Relaxed crystal structures

Zr2AlGe (P21/m), relaxed in r2SCAN:
{"group": "P2_1/m", "cell": {"a": 5.475, "b": 3.849, "c": 7.784, "beta": 110.21}, "sites": [["Zr", "2e", 0.2068, 0.25, 0.4246], ["Zr", "2e", 0.7228, 0.25, 0.9316], ["Al", "2e", 0.6223, 0.25, 0.29], ["Ge", "2e", 0.134, 0.25, 0.7921]]}

Zr2TcAl3 (P63/mmc), relaxed in r2SCAN:
{"group": "P6_3/mmc", "cell": {"a": 5.278, "c": 8.644}, "sites": [["Zr", "4f", "1/3", "2/3", 0.0529], ["Tc", "2a", 0, 0, 0], ["Al", "6h", 0.8345, 0.669, 0.25]]}

Zr4TaAl3 (I4/mcm), relaxed in r2SCAN:
{"group": "I4/mcm", "cell": {"a": 10.897, "c": 5.364}, "sites": [["Zr", "16k", 0.0808, 0.2235, 0], ["Ta", "4b", 0, 0.5, 0.25], ["Al", "4a", 0, 0, 0.25], ["Al", "8h", 0.1576, 0.6576, 0]]}

Zr4TaAl3 (I4/mcm), relaxed in PBEsol:
{"group": "I4/mcm", "cell": {"a": 10.792, "c": 5.302}, "sites": [["Zr", "16k", 0.0807, 0.2231, 0], ["Ta", "4b", 0, 0.5, 0.25], ["Al", "4a", 0, 0, 0.25], ["Al", "8h", 0.1583, 0.6583, 0]]}

Zr2VAl3 (R-3m), relaxed in r2SCAN:
{"group": "R-3m", "cell": {"a": 5.33, "c": 13.084}, "sites": [["Zr", "6c", 0, 0, 0.3722], ["V", "3a", 0, 0, 0], ["Al", "9d", 0.5, 0, 0.5]]}

Zr2VAl3 (R-3m), relaxed in PBEsol:
{"group": "R-3m", "cell": {"a": 5.283, "c": 12.913}, "sites": [["Zr", "6c", 0, 0, 0.3717], ["V", "3a", 0, 0, 0], ["Al", "9d", 0.5, 0, 0.5]]}
